Relaxed point defects in MgTiO3 (R3c)

Each is one defect in a periodic cell, named by the atoms that it adds and removes. Nearby atoms may have rearranged, and its site needn't be the most stable one. Unless it was free, the lattice is the bulk crystal's, which may come from another functional.

Ti in place of one O atom (Mg16O47Ti17, charge +3, atomic moments summing to 0.9 μB), loosely relaxed in r2SCAN:
80
Lattice="-5.0692 -8.7801 0 -10.1384 0 0 -5.0692 -2.9267 -9.1589" pbc="T T T"
Mg -15.219 -11.697 -9.143
Mg -12.645 -7.302 -9.144
Mg -7.594 -7.313 -9.141
Ti -12.651 -10.254 -9
Ti -17.762 -10.22 -8.492
Ti -15.204 -5.904 -8.503
Ti -10.091 -5.829 -8.496
O -14.284 -10.403 -7.691
O -11.954 -8.78 -7.674
O -17.102 -8.706 -7.657
O -14.184 -7.218 -7.65
O -9.106 -7.15 -7.659
O -14.553 -4.32 -7.675
O -6.646 -2.783 -7.687
O -9.26 -10.426 -7.644
O -11.775 -6.063 -7.641
O -6.698 -6.067 -7.65
O -9.455 -4.305 -7.646
O -11.657 -2.789 -7.645
Mg -15.268 -8.748 -6.879
Mg -10.052 -8.724 -6.903
Mg -12.663 -4.389 -6.867
Mg -7.586 -4.448 -6.867
Ti -12.658 -10.233 -6.591
Ti -4.998 -3.03 -6.275
Ti -7.594 -7.311 -6.203
Ti -12.617 -7.221 -6.236
Ti -10.235 -2.939 -6.23
O -13.511 -8.819 -5.459
O -8.41 -2.93 -5.457
O -15.857 -10.173 -5.386
O -8.619 -8.657 -5.383
O -16.057 -7.521 -5.382
O -11.008 -7.539 -5.387
O -13.326 -5.783 -5.367
O -8.249 -5.763 -5.376
O -11.128 -4.27 -5.369
O -6.067 -4.233 -5.368
O -13.536 -3.12 -5.364
Mg -7.619 -10.24 -4.59
Mg -15.202 -5.852 -4.576
Mg -10.123 -5.844 -4.579
Mg -7.636 -1.469 -4.156
Ti -15.238 -8.783 -3.905
Ti -10.121 -8.739 -3.892
Ti -12.672 -4.379 -3.906
Ti -7.578 -4.396 -3.909
O -4.109 -1.366 -3.152
O -6.737 -8.983 -3.127
O -14.508 -7.263 -3.143
O -9.475 -7.204 -3.116
O -11.671 -5.721 -3.08
O -6.581 -5.713 -3.119
O -4.183 -4.581 -3.072
O -9.255 -4.532 -3.142
O -12.005 -2.854 -3.078
O -11.75 -8.972 -3.007
O -6.953 -2.887 -2.989
O -9.182 -1.297 -2.983
Mg -7.591 -7.302 -2.502
Mg -12.669 -7.326 -2.262
Mg -10.123 -2.923 -2.257
Mg -5.073 -2.914 -2.262
Ti -10.18 -5.839 -1.673
Ti -5.015 -5.808 -1.669
Ti -2.514 -1.519 -1.674
Ti -7.594 -1.464 -1.49
O -8.331 -8.713 -0.918
O -6.014 -7.258 -0.925
O -8.433 -5.983 -0.907
O -11.103 -7.16 -0.782
O -13.539 -6.047 -0.795
O -5.706 -4.353 -0.775
O -10.786 -4.312 -0.789
O -3.528 -2.8 -0.799
O -11.049 -1.652 -0.786
O -13.314 -8.698 -0.737
O -8.597 -2.802 -0.737
O -5.934 -1.662 -0.728
Mg -10.12 -0.023 -0.002

Ti in place of one O atom (Mg16O47Ti17, charge +5, atomic moments summing to 0.6 μB), loosely relaxed in r2SCAN:
80
Lattice="-5.0692 -8.7801 0 -10.1384 0 0 -5.0692 -2.9267 -9.1589" pbc="T T T"
Mg -15.214 -11.692 -9.151
Ti -12.582 -10.246 -9.138
Mg -12.635 -7.298 -9.136
Mg -7.602 -7.308 -9.135
Ti -17.774 -10.212 -8.493
Ti -15.212 -5.945 -8.504
Ti -10.078 -5.809 -8.499
O -14.264 -10.357 -7.724
O -11.98 -8.861 -7.667
O -9.093 -7.123 -7.655
O -14.548 -4.326 -7.67
O -6.7 -2.723 -7.67
O -9.29 -10.431 -7.633
O -17.128 -8.711 -7.647
O -14.182 -7.23 -7.63
O -11.761 -6.104 -7.62
O -6.686 -6.074 -7.632
O -9.459 -4.281 -7.628
O -11.648 -2.784 -7.626
Mg -10.058 -8.69 -6.967
Mg -15.308 -8.732 -6.87
Mg -12.652 -4.424 -6.886
Mg -7.583 -4.448 -6.877
Ti -12.821 -10.256 -6.606
Ti -4.949 -3.085 -6.331
Ti -7.614 -7.307 -6.195
Ti -12.619 -7.231 -6.236
Ti -10.288 -2.96 -6.232
O -15.85 -10.182 -5.384
O -13.49 -8.862 -5.44
O -8.654 -8.664 -5.386
O -11.01 -7.604 -5.38
O -16.077 -7.531 -5.368
O -13.314 -5.803 -5.361
O -8.241 -5.752 -5.363
O -11.138 -4.289 -5.358
O -6.065 -4.198 -5.382
O -13.531 -3.141 -5.377
O -8.386 -2.875 -5.444
Mg -7.629 -10.239 -4.602
Mg -15.205 -5.855 -4.599
Mg -10.116 -5.846 -4.582
Mg -7.69 -1.448 -4.086
Ti -15.249 -8.781 -3.89
Ti -10.099 -8.691 -3.862
Ti -12.658 -4.387 -3.9
Ti -7.572 -4.38 -3.901
O -4.114 -1.358 -3.169
O -6.751 -8.996 -3.125
O -14.512 -7.256 -3.149
O -9.464 -7.188 -3.094
O -11.659 -5.728 -3.065
O -6.558 -5.685 -3.122
O -4.176 -4.569 -3.07
O -9.246 -4.534 -3.133
O -12.006 -2.862 -3.07
O -11.734 -8.967 -3.011
O -6.955 -2.869 -2.98
O -9.208 -1.276 -2.931
Mg -7.566 -7.283 -2.627
Mg -12.676 -7.338 -2.265
Mg -10.115 -2.927 -2.252
Mg -5.073 -2.891 -2.266
Ti -10.2 -5.833 -1.668
Ti -4.976 -5.761 -1.703
Ti -2.499 -1.539 -1.687
Ti -7.589 -1.473 -1.468
O -5.988 -7.283 -0.957
O -8.318 -8.693 -0.916
O -8.398 -5.987 -0.91
O -11.094 -7.15 -0.766
O -13.538 -6.051 -0.784
O -5.694 -4.359 -0.763
O -10.781 -4.317 -0.769
O -3.531 -2.785 -0.791
O -11.059 -1.663 -0.767
O -13.29 -8.694 -0.719
O -8.597 -2.8 -0.711
O -5.93 -1.663 -0.711
Mg -10.092 -0.05 -0.032

Ti in place of one Mg atom (Mg15O48Ti17, charge +2), loosely relaxed in r2SCAN:
80
Lattice="-5.0692 -8.7801 0 -10.1384 0 0 -5.0692 -2.9267 -9.1589" pbc="T T T"
Mg -12.653 -7.31 -9.15
Mg -10.142 -2.944 -9.151
Mg -7.616 -7.302 -9.149
Ti -5.072 -2.922 -9.142
Ti -17.683 -10.215 -8.516
Ti -12.726 -10.205 -8.519
Ti -15.213 -5.915 -8.517
Ti -10.137 -5.852 -8.49
O -9.291 -10.457 -7.739
O -14.328 -10.428 -7.673
O -17.074 -8.715 -7.673
O -12.007 -8.725 -7.69
O -14.218 -7.192 -7.674
O -9.14 -7.191 -7.677
O -11.794 -6.045 -7.676
O -6.714 -6.033 -7.688
O -14.55 -4.282 -7.738
O -9.477 -4.32 -7.676
O -11.692 -2.798 -7.689
O -6.572 -2.816 -7.741
Mg -10.14 -8.776 -6.864
Mg -12.669 -4.387 -6.864
Mg -7.604 -4.393 -6.864
Mg -15.207 -8.778 -6.828
Ti -12.667 -7.308 -6.204
Ti -7.613 -7.316 -6.203
Ti -10.132 -2.934 -6.203
Ti -5.069 -2.925 -6.165
O -15.863 -10.184 -5.387
O -10.813 -10.18 -5.389
O -8.603 -8.66 -5.392
O -13.66 -8.646 -5.39
O -16.093 -7.508 -5.389
O -11.015 -7.507 -5.377
O -13.336 -5.776 -5.392
O -8.264 -5.786 -5.375
O -11.132 -4.263 -5.376
O -6.053 -4.272 -5.391
O -13.549 -3.103 -5.391
O -8.472 -3.12 -5.393
Mg -17.732 -10.232 -4.582
Mg -12.686 -10.239 -4.581
Mg -15.203 -5.865 -4.583
Mg -10.137 -5.851 -4.575
Ti -15.206 -8.778 -3.929
Ti -10.155 -8.762 -3.928
Ti -12.65 -4.382 -3.93
Ti -7.607 -4.41 -3.928
O -11.798 -8.967 -3.084
O -6.728 -8.965 -3.108
O -9.488 -7.25 -3.084
O -14.537 -7.246 -3.108
O -11.673 -5.714 -3.084
O -6.609 -5.732 -3.084
O -9.251 -4.59 -3.085
O -4.187 -4.58 -3.088
O -12.006 -2.856 -3.083
O -6.944 -2.861 -3.086
O -9.144 -1.343 -3.107
O -4.075 -1.333 -3.087
Mg -12.674 -7.312 -2.307
Mg -7.604 -7.319 -2.308
Mg -10.133 -2.926 -2.309
Mg -5.069 -2.923 -2.281
Ti -5.014 -5.806 -1.687
Ti -7.592 -1.529 -1.684
Ti -2.599 -1.44 -1.686
Ti -10.137 -5.852 -1.649
O -13.462 -8.732 -0.794
O -8.276 -8.707 -0.819
O -5.979 -7.292 -0.799
O -11.15 -7.201 -0.808
O -8.461 -6.055 -0.809
O -13.54 -6.036 -0.822
O -10.799 -4.3 -0.808
O -5.715 -4.342 -0.808
O -8.595 -2.813 -0.82
O -3.516 -2.778 -0.809
O -5.971 -1.657 -0.81
O -10.969 -1.53 -0.796

Ti in place of one Mg atom (Mg15O48Ti17, charge +1, atomic moments summing to 0.9 μB), loosely relaxed in r2SCAN:
80
Lattice="-5.0692 -8.7801 0 -10.1384 0 0 -5.0692 -2.9267 -9.1589" pbc="T T T"
Mg -12.66 -7.313 -9.148
Mg -7.613 -7.308 -9.148
Mg -10.142 -2.937 -9.148
Ti -5.072 -2.922 -9.093
Ti -17.697 -10.22 -8.522
Ti -12.717 -10.215 -8.523
Ti -15.211 -5.905 -8.522
Ti -10.138 -5.851 -8.503
O -14.34 -10.423 -7.677
O -9.275 -10.422 -7.716
O -17.066 -8.71 -7.679
O -12.007 -8.721 -7.684
O -14.218 -7.202 -7.678
O -9.143 -7.19 -7.679
O -11.794 -6.042 -7.678
O -6.719 -6.036 -7.682
O -14.528 -4.314 -7.722
O -9.475 -4.322 -7.677
O -11.688 -2.801 -7.686
O -6.611 -2.819 -7.716
Mg -10.142 -8.766 -6.857
Mg -12.662 -4.39 -6.857
Mg -7.61 -4.399 -6.856
Mg -15.208 -8.779 -6.834
Ti -12.671 -7.313 -6.212
Ti -7.606 -7.318 -6.213
Ti -10.134 -2.927 -6.213
Ti -5.07 -2.924 -6.204
O -15.868 -10.182 -5.386
O -10.81 -10.178 -5.392
O -13.66 -8.65 -5.389
O -8.597 -8.659 -5.395
O -16.09 -7.505 -5.388
O -11.016 -7.503 -5.383
O -13.338 -5.784 -5.393
O -8.266 -5.789 -5.379
O -11.128 -4.263 -5.383
O -6.055 -4.271 -5.392
O -13.547 -3.109 -5.395
O -8.475 -3.115 -5.395
Mg -12.68 -10.239 -4.575
Mg -7.598 -10.237 -4.577
Mg -15.205 -5.859 -4.577
Mg -10.137 -5.851 -4.575
Ti -15.207 -8.778 -3.924
Ti -10.148 -8.771 -3.93
Ti -12.661 -4.382 -3.931
Ti -7.602 -4.4 -3.932
O -11.794 -8.963 -3.091
O -6.728 -8.964 -3.106
O -9.48 -7.251 -3.095
O -14.538 -7.248 -3.107
O -11.675 -5.721 -3.096
O -6.609 -5.73 -3.089
O -9.254 -4.584 -3.095
O -4.188 -4.578 -3.092
O -12.004 -2.859 -3.089
O -6.941 -2.859 -3.091
O -9.145 -1.342 -3.107
O -4.075 -1.337 -3.092
Mg -12.675 -7.313 -2.301
Mg -7.603 -7.318 -2.302
Mg -10.133 -2.924 -2.302
Mg -5.069 -2.924 -2.279
Ti -10.138 -5.851 -1.654
Ti -5.034 -5.823 -1.668
Ti -7.598 -1.506 -1.664
Ti -2.577 -1.447 -1.667
O -13.417 -8.729 -0.799
O -8.278 -8.706 -0.819
O -6.004 -7.254 -0.798
O -11.139 -7.199 -0.817
O -13.535 -6.036 -0.824
O -8.467 -6.048 -0.818
O -10.803 -4.307 -0.815
O -5.726 -4.333 -0.807
O -8.595 -2.819 -0.822
O -3.518 -2.792 -0.809
O -5.955 -1.651 -0.81
O -10.988 -1.571 -0.795

Mg in place of one Ti atom (Mg39O114Ti37, charge -2), loosely relaxed in r2SCAN:
190
Lattice="7.6038 10.2434 4.5795 12.673 -1.4633 -4.5795 -5.0692 11.7068 -4.5795" pbc="T T T"
Mg 7.604 10.244 -9.072
O 8.282 8.804 -7.692
O 6.017 10.376 -7.692
O 8.511 11.552 -7.692
Mg 5.103 8.788 -6.822
Mg 10.115 8.805 -6.822
Mg 7.594 13.138 -6.822
Ti 10.135 5.858 -6.215
Ti 2.54 10.244 -6.215
Mg 7.604 10.244 -6.201
Ti 10.136 14.629 -6.215
O 12.006 2.985 -5.391
O 9.147 4.504 -5.393
O 6.716 5.665 -5.388
O 11.797 5.66 -5.396
O 4.357 7.347 -5.394
O 9.467 7.351 -5.376
O 1.537 8.904 -5.396
O 11.736 8.88 -5.394
O -0.883 10.061 -5.392
O 4.167 10.076 -5.376
O 1.862 11.777 -5.393
O 12.014 11.764 -5.388
O 4.082 13.302 -5.388
O 9.177 13.304 -5.376
O 11.803 14.45 -5.393
O 6.718 14.504 -5.394
O 9.477 16.167 -5.396
O 11.689 17.685 -5.392
O 6.505 8.828 -5.308
O 9.379 9.999 -5.308
O 6.928 11.903 -5.308
Mg 10.138 2.925 -4.562
Mg 2.531 7.329 -4.553
Mg 7.592 7.33 -4.567
Mg 12.664 7.308 -4.553
Mg -0.001 11.708 -4.562
Mg 5.087 11.71 -4.567
Mg 10.132 11.69 -4.567
Mg 7.616 16.094 -4.553
Mg 12.674 16.098 -4.562
Ti 5.149 8.775 -3.955
Ti 10.102 8.851 -3.955
Ti 7.56 13.104 -3.955
Ti 10.141 -0.011 -3.91
Ti 7.604 4.399 -3.932
Ti 12.679 4.384 -3.929
Ti -0.009 8.777 -3.929
Ti -2.546 13.173 -3.91
Ti 2.542 13.166 -3.932
Ti 12.665 13.166 -3.932
Ti 10.14 17.569 -3.929
Ti 15.215 17.569 -3.91
O 8.465 -0.181 -3.103
O 5.743 1.529 -3.101
O 10.801 1.54 -3.099
O 3.523 3.045 -3.101
O 13.659 3.041 -3.098
O 8.584 3.054 -3.107
O 5.946 4.207 -3.103
O 11.013 4.218 -3.111
O 3.203 5.902 -3.095
O 8.274 5.914 -3.098
O 13.351 5.908 -3.104
O 0.976 7.434 -3.103
O 6.059 7.419 -3.053
O 11.149 7.448 -3.103
O -1.662 8.602 -3.098
O 3.41 8.571 -3.103
O 8.477 8.587 -3.067
O 13.564 8.603 -3.095
O 0.68 10.304 -3.112
O 5.732 10.315 -3.067
O 10.822 10.318 -3.053
O 15.878 10.309 -3.102
O -1.533 11.826 -3.099
O 3.52 11.828 -3.097
O 8.602 11.828 -3.067
O 13.661 11.826 -3.103
O 0.886 12.99 -3.107
O 5.93 12.994 -3.053
O 11.018 12.988 -3.097
O 16.081 12.99 -3.101
O -1.855 14.71 -3.103
O 3.205 14.698 -3.103
O 8.252 14.712 -3.103
O 13.34 14.688 -3.107
O 0.987 16.212 -3.101
O 6.045 16.226 -3.095
O 11.118 16.21 -3.111
O 16.201 16.202 -3.103
O 3.41 17.377 -3.101
O 8.485 17.389 -3.103
O 13.543 17.365 -3.099
O 10.814 19.089 -3.098
Mg 7.609 1.468 -2.275
Mg 5.068 5.848 -2.265
Mg 0.004 5.851 -2.273
Mg 10.147 5.879 -2.291
Mg 15.207 5.859 -2.273
Mg 2.551 10.223 -2.291
Mg 7.604 10.244 -2.27
Mg 12.678 10.245 -2.265
Mg 0.001 14.627 -2.274
Mg 5.065 14.638 -2.266
Mg 10.112 14.629 -2.291
Mg 15.201 14.636 -2.275
Mg 7.599 19.021 -2.273
Ti 2.552 7.337 -1.657
Ti 12.647 7.322 -1.656
Ti 7.612 16.072 -1.656
Ti 0.004 2.92 -1.63
Ti 5.07 2.925 -1.639
Ti 10.149 2.937 -1.639
Ti 7.601 7.32 -1.636
Ti 17.746 7.324 -1.63
Ti 0.004 11.692 -1.64
Ti 5.073 11.708 -1.636
Ti 10.137 11.702 -1.636
Ti 15.209 11.709 -1.639
Ti 2.532 16.097 -1.639
Ti 12.658 16.101 -1.64
Ti 5.061 20.487 -1.63
O 1.863 0.061 -0.803
O 4.091 1.582 -0.82
O 1.667 2.75 -0.819
O 6.726 2.749 -0.814
O 4.403 4.453 -0.81
O 9.464 4.468 -0.819
O 1.552 5.98 -0.818
O 6.619 5.97 -0.798
O 11.687 5.976 -0.805
O 4.196 7.13 -0.802
O 9.26 7.135 -0.805
O 14.322 7.134 -0.818
O 1.867 8.842 -0.805
O 6.937 8.844 -0.792
O 12.005 8.849 -0.801
O 17.062 8.849 -0.819
O 4.084 10.363 -0.805
O 9.149 10.366 -0.792
O 14.22 10.367 -0.81
O 19.293 10.363 -0.804
O 1.671 11.521 -0.819
O 6.725 11.521 -0.792
O 11.797 11.528 -0.798
O 16.861 11.532 -0.82
O 4.395 13.233 -0.798
O 9.468 13.232 -0.804
O 14.534 13.231 -0.814
O 11.676 14.743 -0.819
O 1.552 14.751 -0.814
O 6.611 14.752 -0.802
O 4.189 15.912 -0.81
O 9.258 15.913 -0.805
O 1.86 17.616 -0.82
O 6.938 17.617 -0.817
O 4.082 19.132 -0.819
O 1.656 20.307 -0.804
Mg 2.537 4.397 0.014
Mg 7.607 4.389 0.014
Mg 5.068 8.78 0.017
Mg 10.139 8.779 0.017
Mg 15.2 8.779 0.014
Mg 2.531 13.168 0.014
Mg 7.604 13.171 0.017
Mg 12.673 13.174 0.014
Mg 5.074 17.555 0.014
Ti 10.136 5.854 0.645
Ti 2.535 10.245 0.645
Ti 10.138 14.632 0.645
Ti 5.073 5.855 0.653
Ti 7.603 10.244 0.66
Ti 12.669 10.247 0.653
Ti 5.068 14.629 0.653
O 3.417 5.678 1.476
O 5.741 7.382 1.484
O 10.804 7.384 1.477
O 3.527 8.902 1.478
O 8.589 8.899 1.487
O 13.651 8.901 1.476
O 5.946 10.063 1.487
O 11.013 10.061 1.484
O 8.276 11.769 1.486
O 6.057 13.288 1.484
O 8.48 14.446 1.478
O 5.743 16.152 1.476
Mg 7.602 7.313 2.314
Mg 5.066 11.71 2.314
Mg 10.142 11.708 2.314
